Relaxed crystal structures

NdNi4B (P6/mmm), relaxed in r2SCAN:
{"group": "P6/mmm", "cell": {"a": 5.028, "c": 6.901}, "sites": [["Nd", "1a", 0, 0, 0], ["Nd", "1b", 0, 0, 0.5], ["Ni", "2c", "1/3", "2/3", 0], ["Ni", "6i", 0.5, 0, 0.2931], ["B", "2d", "1/3", "2/3", 0.5]]}

ScNi4Tl (F-43m), relaxed in r2SCAN:
{"group": "F-43m", "cell": {"a": 6.867}, "sites": [["Sc", "4a", 0, 0, 0], ["Tl", "4c", 0.25, 0.25, 0.25], ["Ni", "16e", 0.6248, 0.6248, 0.6248]]}

ScNi4Ga (F-43m), relaxed in r2SCAN:
{"group": "F-43m", "cell": {"a": 6.697}, "sites": [["Sc", "4a", 0, 0, 0], ["Ga", "4c", 0.25, 0.25, 0.25], ["Ni", "16e", 0.6242, 0.6242, 0.6242]]}
